Relaxed structures from a DFT study of P on Mo's site at the 1/2⟨111⟩ 71° mixed dislocation in Mo (Im-3m)

They can include metastable forms and reference structures, such as a clean host or a free molecule. Learned potentials proposed many of the starting structures, and made any amorphous part.

The defect in the dipole's cell (Mo608P), relaxed in PBEsol with the first 417 atoms held:
609
Lattice="37.2058 0 -0.4518 1.2365 31.0146 0.4354 0 0 8.1315" pbc="T T T"
Mo 36.503 13.11 -0.17
Mo 25.064 1.937 -0.149
Mo 32.927 1.933 -0.083
Mo 28.993 4.07 -0.117
Mo 36.82 4.25 -0.085
Mo 21.181 4.267 -0.144
Mo 25.13 6.333 -0.12
Mo 32.86 6.316 -0.112
Mo 17.371 6.608 -0.111
Mo 28.992 8.49 -0.117
Mo 36.648 8.634 -0.127
Mo 21.357 8.67 -0.1
Mo 32.789 10.741 -0.128
Mo 25.204 10.775 -0.101
Mo 21.506 13.174 -0.055
Mo 13.905 9.036 0.001
Mo 17.725 11.089 -0.047
Mo 14.124 13.567 0.037
Mo 17.855 15.637 0.018
Mo 10.41 11.468 0.111
Mo 10.399 15.875 0.106
Mo 6.924 9.01 0.228
Mo 6.688 13.537 0.182
Mo 2.95 15.581 0.2
Mo 22.271 30.952 0.219
Mo 3.434 6.584 0.337
Mo 3.089 11.046 0.273
Mo 3.693 2.279 0.429
Mo 7.634 4.643 0.438
Mo 38.205 30.953 0.424
Mo 7.77 0.3 0.521
Mo 15.705 0.194 0.643
Mo 11.747 2.535 0.604
Mo 19.779 2.158 0.719
Mo 15.888 4.507 0.737
Mo 11.963 6.821 0.708
Mo 27.685 1.873 0.775
Mo 35.569 2.031 0.842
Mo 31.592 4.093 0.797
Mo 23.794 4.17 0.767
Mo 27.705 6.286 0.785
Mo 35.445 6.386 0.794
Mo 19.969 6.503 0.786
Mo 31.546 8.502 0.784
Mo 23.896 8.584 0.795
Mo 16.336 8.886 0.841
Mo 27.727 10.72 0.792
Mo 35.31 10.815 0.764
Mo 20.198 10.967 0.831
Mo 16.582 13.432 0.902
Mo 5.072 28.987 0.946
Mo 9.275 9.206 1.041
Mo 12.848 11.391 0.952
Mo 9.16 13.642 1.036
Mo 12.898 15.846 0.98
Mo 16.654 17.957 0.961
Mo 9.136 18.08 1.014
Mo 5.331 20.204 1.024
Mo 12.914 20.298 0.997
Mo 16.745 22.435 0.993
Mo 9.094 22.517 1.004
Mo 5.196 24.632 0.994
Mo 12.935 24.733 1.003
Mo 16.847 26.849 1.021
Mo 9.049 26.926 0.991
Mo 12.955 29.146 1.013
Mo 5.542 11.198 1.137
Mo 5.418 15.718 1.07
Mo 20.862 28.861 1.069
Mo 6.079 6.699 1.244
Mo 1.978 8.735 1.219
Mo 1.771 13.242 1.159
Mo 2.253 4.361 1.279
Mo 2.436 0.066 1.365
Mo 6.379 2.417 1.367
Mo 10.411 0.344 1.469
Mo 10.405 4.759 1.465
Mo 18.37 0.067 1.57
Mo 22.428 2.039 1.639
Mo 14.434 2.425 1.569
Mo 30.302 1.872 1.702
Mo 26.396 4.1 1.68
Mo 34.199 4.157 1.712
Mo 18.549 4.379 1.656
Mo 30.28 6.28 1.691
Mo 22.553 6.41 1.687
Mo 14.726 6.717 1.691
Mo 26.442 8.519 1.693
Mo 34.1 8.553 1.686
Mo 18.83 8.77 1.719
Mo 30.258 10.707 1.687
Mo 22.694 10.862 1.719
Mo 15.277 11.234 1.798
Mo 19.039 13.299 1.776
Mo 11.562 9.219 1.891
Mo 11.65 13.653 1.893
Mo 7.902 15.827 1.942
Mo 15.384 15.757 1.855
Mo 11.649 18.09 1.903
Mo 15.437 20.244 1.889
Mo 7.852 20.278 1.916
Mo 3.993 22.384 1.915
Mo 11.648 22.529 1.905
Mo 7.78 24.703 1.9
Mo 15.511 24.686 1.909
Mo 3.821 26.769 1.873
Mo 11.648 26.949 1.905
Mo 7.714 29.086 1.871
Mo 15.577 29.082 1.937
Mo 7.973 11.368 1.982
Mo 4.231 13.387 2.03
Mo 4.138 17.908 1.959
Mo 0.83 6.478 2.149
Mo 4.482 8.855 2.097
Mo 0.609 10.919 2.105
Mo 1.02 2.149 2.216
Mo 4.919 4.491 2.198
Mo 8.834 6.815 2.218
Mo 35.532 30.827 2.206
Mo 5.109 0.192 2.293
Mo 9.07 2.532 2.331
Mo 13.05 0.301 2.416
Mo 17.114 2.289 2.507
Mo 13.177 4.653 2.495
Mo 36.503 13.11 2.54
Mo 25.064 1.937 2.562
Mo 32.927 1.933 2.628
Mo 28.993 4.07 2.593
Mo 36.82 4.25 2.625
Mo 21.181 4.267 2.567
Mo 25.13 6.333 2.59
Mo 32.86 6.316 2.599
Mo 17.371 6.608 2.6
Mo 28.992 8.49 2.594
Mo 36.648 8.634 2.584
Mo 21.357 8.67 2.61
Mo 32.789 10.741 2.583
Mo 25.204 10.775 2.61
Mo 13.905 9.036 2.712
Mo 17.725 11.089 2.663
Mo 21.506 13.174 2.656
Mo 14.124 13.567 2.748
Mo 17.855 15.637 2.729
Mo 2.414 28.87 2.735
Mo 10.41 11.467 2.822
Mo 10.399 15.875 2.816
Mo 6.629 18.014 2.839
Mo 14.158 18.044 2.789
Mo 2.826 20.1 2.846
Mo 17.947 20.157 2.78
Mo 10.383 20.311 2.812
Mo 6.541 22.465 2.813
Mo 14.199 22.5 2.805
Mo 2.604 24.541 2.802
Mo 18.088 24.609 2.811
Mo 10.36 24.739 2.807
Mo 6.441 26.862 2.786
Mo 14.244 26.919 2.819
Mo 10.339 29.147 2.796
Mo 6.924 9.01 2.939
Mo 6.688 13.537 2.893
Mo 2.95 15.581 2.911
Mo 18.212 28.98 2.86
Mo 22.271 30.952 2.93
Mo 3.434 6.584 3.047
Mo 3.089 11.046 2.983
Mo 3.693 2.279 3.139
Mo 7.634 4.643 3.148
Mo 38.205 30.953 3.135
Mo 7.77 0.3 3.232
Mo 11.747 2.535 3.315
Mo 15.705 0.194 3.353
Mo 19.779 2.158 3.43
Mo 15.888 4.507 3.448
Mo 11.963 6.821 3.419
Mo 27.685 1.873 3.485
Mo 31.592 4.093 3.508
Mo 23.794 4.17 3.477
Mo 27.705 6.286 3.495
Mo 35.445 6.386 3.505
Mo 19.969 6.503 3.497
Mo 31.546 8.502 3.495
Mo 23.896 8.584 3.505
Mo 27.727 10.72 3.502
Mo 35.31 10.815 3.475
Mo 20.198 10.967 3.542
Mo 35.569 2.031 3.553
Mo 16.336 8.886 3.552
Mo 16.582 13.432 3.612
Mo 12.848 11.391 3.662
Mo 9.16 13.642 3.746
Mo 12.898 15.846 3.691
Mo 16.654 17.957 3.672
Mo 9.136 18.08 3.725
Mo 5.331 20.204 3.735
Mo 12.914 20.298 3.707
Mo 16.745 22.435 3.704
Mo 9.094 22.517 3.714
Mo 5.196 24.632 3.704
Mo 12.935 24.733 3.714
Mo 16.847 26.849 3.732
Mo 9.049 26.926 3.701
Mo 5.072 28.987 3.657
Mo 12.955 29.146 3.724
Mo 9.274 9.205 3.752
Mo 5.542 11.198 3.848
Mo 5.418 15.718 3.78
Mo 20.862 28.861 3.78
Mo 1.978 8.735 3.929
Mo 1.771 13.242 3.869
Mo 2.253 4.361 3.99
Mo 6.079 6.699 3.954
Mo 2.436 0.066 4.075
Mo 6.379 2.417 4.078
Mo 10.411 0.344 4.179
Mo 10.405 4.759 4.176
Mo 18.37 0.067 4.28
Mo 22.428 2.039 4.349
Mo 14.434 2.425 4.279
Mo 30.302 1.872 4.413
Mo 26.396 4.1 4.39
Mo 34.199 4.157 4.423
Mo 18.549 4.379 4.367
Mo 30.28 6.28 4.402
Mo 22.553 6.41 4.398
Mo 14.726 6.717 4.402
Mo 26.442 8.519 4.404
Mo 34.1 8.553 4.396
Mo 18.83 8.77 4.429
Mo 30.258 10.707 4.397
Mo 22.694 10.862 4.429
Mo 15.277 11.234 4.509
Mo 19.039 13.299 4.487
Mo 11.562 9.219 4.602
Mo 11.65 13.653 4.603
Mo 15.384 15.757 4.565
Mo 11.649 18.09 4.613
Mo 15.437 20.244 4.6
Mo 7.852 20.278 4.627
Mo 3.993 22.384 4.626
Mo 11.648 22.529 4.616
Mo 7.78 24.703 4.61
Mo 15.511 24.686 4.619
Mo 3.821 26.769 4.584
Mo 11.648 26.949 4.616
Mo 7.714 29.086 4.581
Mo 15.577 29.082 4.647
Mo 7.973 11.368 4.693
Mo 4.231 13.387 4.741
Mo 7.902 15.827 4.653
Mo 4.138 17.908 4.669
Mo 4.482 8.855 4.808
Mo 0.609 10.919 4.816
Mo 1.02 2.149 4.926
Mo 4.919 4.491 4.909
Mo 0.83 6.478 4.86
Mo 8.834 6.815 4.928
Mo 35.532 30.827 4.917
Mo 5.109 0.192 5.004
Mo 9.07 2.532 5.041
Mo 13.05 0.301 5.126
Mo 17.114 2.289 5.218
Mo 13.177 4.653 5.205
Mo 25.064 1.937 5.272
Mo 32.927 1.933 5.338
Mo 28.993 4.07 5.304
Mo 36.82 4.25 5.336
Mo 21.181 4.267 5.277
Mo 25.13 6.333 5.301
Mo 32.86 6.316 5.309
Mo 17.371 6.608 5.31
Mo 28.992 8.49 5.304
Mo 36.648 8.634 5.294
Mo 21.357 8.67 5.321
Mo 32.788 10.741 5.293
Mo 25.204 10.775 5.32
Mo 36.503 13.11 5.251
Mo 13.905 9.036 5.422
Mo 17.725 11.089 5.374
Mo 21.506 13.174 5.366
Mo 17.855 15.637 5.439
Mo 2.414 28.87 5.445
Mo 10.41 11.467 5.532
Mo 14.124 13.567 5.459
Mo 10.399 15.875 5.527
Mo 14.158 18.044 5.5
Mo 17.947 20.157 5.49
Mo 10.383 20.311 5.522
Mo 6.541 22.465 5.524
Mo 14.199 22.5 5.516
Mo 2.604 24.541 5.512
Mo 18.088 24.609 5.522
Mo 10.36 24.739 5.518
Mo 6.441 26.862 5.497
Mo 14.244 26.919 5.529
Mo 10.339 29.147 5.507
Mo 6.924 9.01 5.649
Mo 6.688 13.537 5.603
Mo 2.95 15.581 5.621
Mo 6.629 18.014 5.55
Mo 2.826 20.1 5.556
Mo 18.212 28.98 5.57
Mo 22.271 30.952 5.64
Mo 3.089 11.046 5.694
Mo 3.693 2.279 5.85
Mo 3.434 6.584 5.758
Mo 38.205 30.953 5.845
Mo 7.77 0.3 5.942
Mo 7.634 4.642 5.859
Mo 11.747 2.535 6.025
Mo 15.705 0.194 6.064
Mo 19.779 2.158 6.14
Mo 11.963 6.821 6.129
Mo 27.685 1.873 6.196
Mo 31.592 4.093 6.218
Mo 23.794 4.17 6.188
Mo 15.888 4.507 6.158
Mo 27.705 6.286 6.206
Mo 35.445 6.386 6.215
Mo 19.969 6.503 6.207
Mo 31.546 8.502 6.205
Mo 23.896 8.584 6.216
Mo 27.727 10.72 6.213
Mo 35.31 10.815 6.185
Mo 35.569 2.031 6.263
Mo 16.336 8.886 6.262
Mo 20.198 10.967 6.252
Mo 16.582 13.432 6.323
Mo 12.848 11.39 6.373
Mo 12.898 15.846 6.401
Mo 16.654 17.957 6.382
Mo 9.136 18.08 6.435
Mo 5.331 20.204 6.445
Mo 12.914 20.298 6.418
Mo 16.745 22.435 6.415
Mo 9.094 22.517 6.425
Mo 5.196 24.632 6.415
Mo 12.935 24.733 6.424
Mo 16.847 26.849 6.442
Mo 9.049 26.926 6.412
Mo 5.072 28.987 6.367
Mo 12.955 29.146 6.434
Mo 9.274 9.206 6.463
Mo 9.16 13.642 6.457
Mo 5.418 15.718 6.491
Mo 20.862 28.861 6.49
Mo 1.978 8.735 6.64
Mo 5.542 11.198 6.558
Mo 1.771 13.242 6.58
Mo 2.253 4.361 6.7
Mo 6.079 6.699 6.665
Mo 2.436 0.066 6.786
Mo 6.379 2.417 6.789
Mo 10.411 0.344 6.89
Mo 10.405 4.758 6.887
Mo 18.37 0.067 6.991
Mo 14.434 2.425 6.99
Mo 30.302 1.872 7.124
Mo 22.428 2.039 7.06
Mo 26.396 4.1 7.101
Mo 34.199 4.157 7.134
Mo 18.549 4.379 7.078
Mo 30.28 6.28 7.113
Mo 22.553 6.41 7.109
Mo 14.726 6.717 7.113
Mo 26.442 8.519 7.115
Mo 34.1 8.553 7.107
Mo 18.83 8.77 7.14
Mo 30.258 10.707 7.108
Mo 22.694 10.862 7.14
Mo 15.277 11.234 7.22
Mo 19.039 13.299 7.198
Mo 11.562 9.219 7.313
Mo 11.65 13.653 7.314
Mo 15.384 15.757 7.276
Mo 11.649 18.09 7.324
Mo 15.437 20.244 7.311
Mo 7.852 20.278 7.338
Mo 3.993 22.384 7.337
Mo 11.648 22.529 7.327
Mo 7.78 24.703 7.321
Mo 15.511 24.686 7.33
Mo 3.821 26.769 7.295
Mo 11.648 26.949 7.327
Mo 7.714 29.086 7.292
Mo 7.973 11.368 7.404
Mo 7.902 15.827 7.364
Mo 4.138 17.908 7.38
Mo 15.577 29.082 7.358
Mo 4.482 8.855 7.519
Mo 0.609 10.919 7.527
Mo 4.231 13.387 7.452
Mo 1.02 2.149 7.637
Mo 4.919 4.491 7.62
Mo 0.83 6.478 7.571
Mo 8.834 6.815 7.639
Mo 35.532 30.827 7.627
Mo 5.109 0.192 7.715
Mo 13.05 0.301 7.837
Mo 9.07 2.532 7.752
Mo 17.114 2.289 7.929
Mo 13.177 4.653 7.916
Mo 14.158 18.044 8.211
Mo 17.947 20.157 8.201
Mo 10.383 20.311 8.233
Mo 6.541 22.465 8.235
Mo 14.199 22.5 8.227
Mo 2.604 24.541 8.223
Mo 18.088 24.609 8.233
Mo 10.36 24.739 8.229
Mo 6.441 26.862 8.208
Mo 14.244 26.919 8.24
Mo 2.414 28.87 8.156
Mo 10.339 29.147 8.218
Mo 6.629 18.014 8.261
Mo 2.826 20.1 8.267
Mo 18.212 28.98 8.281
Mo 32.736 15.205 -0.158
Mo 28.993 12.929 -0.116
Mo 25.258 15.263 -0.068
Mo 21.602 17.721 0.009
Mo 21.818 22.251 0.066
Mo 25.945 24.293 0.108
Mo 22.103 26.637 0.132
Mo 26.224 28.573 0.229
Mo 30.263 26.251 0.334
Mo 30.229 30.672 0.324
Mo 34.267 28.607 0.425
Mo 35.076 19.843 0.648
Mo 34.569 24.322 0.554
Mo 35.218 15.31 0.716
Mo 31.477 17.387 0.745
Mo 31.227 21.87 0.713
Mo 31.507 12.942 0.773
Mo 23.985 13.059 0.825
Mo 27.742 15.17 0.805
Mo 27.795 19.636 0.816
Mo 20.321 15.509 0.894
Mo 24.058 17.583 0.882
Mo 24.322 22.13 0.931
Mo 20.444 20.054 0.955
Mo 1.451 22.283 1.022
Mo 20.678 24.516 0.999
Mo 1.184 26.657 0.962
Mo 1.659 17.781 1.081
Mo 28.79 24.095 1.066
Mo 24.774 26.499 1.057
Mo 24.941 30.819 1.149
Mo 28.904 28.465 1.193
Mo 32.87 30.719 1.269
Mo 33.02 26.386 1.363
Mo 36.951 28.742 1.361
Mo 37.539 19.98 1.514
Mo 37.209 24.434 1.452
Mo 37.688 15.442 1.587
Mo 33.944 17.5 1.602
Mo 33.667 22.029 1.552
Mo 26.482 12.973 1.708
Mo 34.012 13.009 1.658
Mo 30.242 15.147 1.679
Mo 26.517 17.45 1.74
Mo 30.216 19.551 1.678
Mo 22.785 15.381 1.768
Mo 19.135 17.845 1.842
Mo 22.917 19.93 1.829
Mo 26.744 21.965 1.775
Mo 19.287 22.35 1.886
Mo 23.286 24.408 1.895
Mo 19.465 26.751 1.931
Mo 27.5 26.332 2.02
Mo 23.538 28.722 1.996
Mo 27.593 30.71 2.087
Mo 31.576 28.488 2.175
Mo 31.816 24.196 2.299
Mo 35.728 26.532 2.304
Mo 36.135 22.171 2.401
Mo 36.401 17.643 2.467
Mo 32.645 19.683 2.504
Mo 28.993 12.93 2.596
Mo 32.736 15.204 2.554
Mo 25.254 15.255 2.643
Mo 28.989 17.36 2.601
Mo 29.047 21.774 2.575
Mo 21.602 17.719 2.72
Mo 25.36 19.771 2.688
Mo 21.818 22.25 2.775
Mo 25.944 24.289 2.815
Mo 22.102 26.637 2.843
Mo 26.221 28.578 2.94
Mo 30.247 26.247 3.037
Mo 30.229 30.672 3.034
Mo 34.265 28.606 3.135
Mo 34.569 24.324 3.262
Mo 35.22 15.309 3.426
Mo 35.075 19.839 3.359
Mo 31.506 12.941 3.482
Mo 23.987 13.061 3.536
Mo 27.74 15.174 3.512
Mo 31.473 17.393 3.452
Mo 27.78 19.607 3.535
Mo 31.32 21.825 3.459
Mo 20.32 15.509 3.604
Mo 24.063 17.584 3.592
Mo 24.316 22.127 3.642
Mo 20.442 20.053 3.664
Mo 1.448 22.283 3.732
Mo 20.679 24.516 3.71
Mo 1.184 26.657 3.672
Mo 1.659 17.781 3.792
Mo 28.728 24.176 3.827
Mo 24.781 26.494 3.769
Mo 28.902 28.472 3.905
Mo 24.942 30.817 3.859
Mo 32.872 30.722 3.979
Mo 33.015 26.382 4.066
Mo 36.951 28.742 4.071
Mo 37.541 19.979 4.225
Mo 37.207 24.434 4.163
Mo 37.688 15.442 4.298
Mo 33.938 17.5 4.312
Mo 33.668 22.027 4.272
Mo 26.484 12.972 4.42
Mo 34.011 13.01 4.369
Mo 30.243 15.151 4.392
Mo 30.219 19.552 4.384
Mo 22.783 15.38 4.48
Mo 26.519 17.449 4.459
Mo 22.918 19.931 4.54
Mo 26.715 21.953 4.476
Mo 19.136 17.846 4.553
Mo 19.289 22.35 4.598
Mo 23.285 24.408 4.606
Mo 19.464 26.751 4.642
Mo 27.505 26.33 4.74
Mo 23.537 28.722 4.706
Mo 27.594 30.711 4.799
Mo 31.572 28.486 4.881
Mo 31.831 24.209 5.007
Mo 35.729 26.533 5.014
Mo 36.138 22.168 5.112
Mo 36.4 17.642 5.177
Mo 32.641 19.675 5.228
Mo 28.992 12.93 5.305
Mo 32.739 15.199 5.263
Mo 28.992 17.356 5.31
Mo 29.03 21.758 5.307
Mo 25.256 15.26 5.351
Mo 21.602 17.721 5.43
Mo 25.357 19.78 5.406
Mo 21.814 22.25 5.486
Mo 25.953 24.274 5.534
Mo 22.102 26.637 5.552
Mo 26.224 28.574 5.649
Mo 30.231 30.673 5.745
Mo 30.254 26.25 5.762
Mo 34.265 28.607 5.844
Mo 34.572 24.325 5.97
Mo 35.218 15.311 6.137
Mo 35.077 19.839 6.069
Mo 31.506 12.942 6.194
Mo 23.986 13.062 6.247
Mo 27.743 15.17 6.226
Mo 31.47 17.391 6.172
Mo 27.783 19.605 6.243
Mo 31.287 21.854 6.179
Mo 20.319 15.509 6.315
Mo 24.057 17.584 6.304
Mo 20.444 20.054 6.376
Mo 24.31 22.128 6.36
Mo 1.449 22.284 6.443
Mo 20.678 24.515 6.421
Mo 1.184 26.657 6.382
Mo 1.659 17.78 6.502
Mo 24.778 26.496 6.477
Mo 28.771 24.118 6.555
Mo 28.902 28.471 6.617
Mo 24.942 30.816 6.571
Mo 32.871 30.721 6.69
Mo 33.027 26.391 6.774
Mo 36.951 28.742 6.782
Mo 37.539 19.98 6.935
Mo 37.207 24.433 6.875
Mo 37.687 15.442 7.008
Mo 33.941 17.501 7.024
Mo 33.661 22.029 6.98
Mo 26.482 12.974 7.129
Mo 34.013 13.008 7.08
Mo 30.243 15.146 7.1
Mo 30.204 19.571 7.105
Mo 22.784 15.38 7.189
Mo 26.513 17.442 7.167
Mo 26.79 21.972 7.211
Mo 19.135 17.846 7.263
Mo 22.916 19.932 7.251
Mo 19.285 22.35 7.308
Mo 23.284 24.407 7.317
Mo 27.506 26.323 7.445
Mo 19.464 26.751 7.352
Mo 23.537 28.723 7.416
Mo 27.594 30.71 7.509
Mo 31.575 28.486 7.595
Mo 31.876 24.223 7.718
Mo 35.729 26.533 7.725
Mo 36.134 22.17 7.822
Mo 36.4 17.644 7.888
Mo 32.641 19.682 7.936
Mo 28.989 17.362 8.022
P 29.025 21.739 7.982
Mo 25.362 19.782 8.11
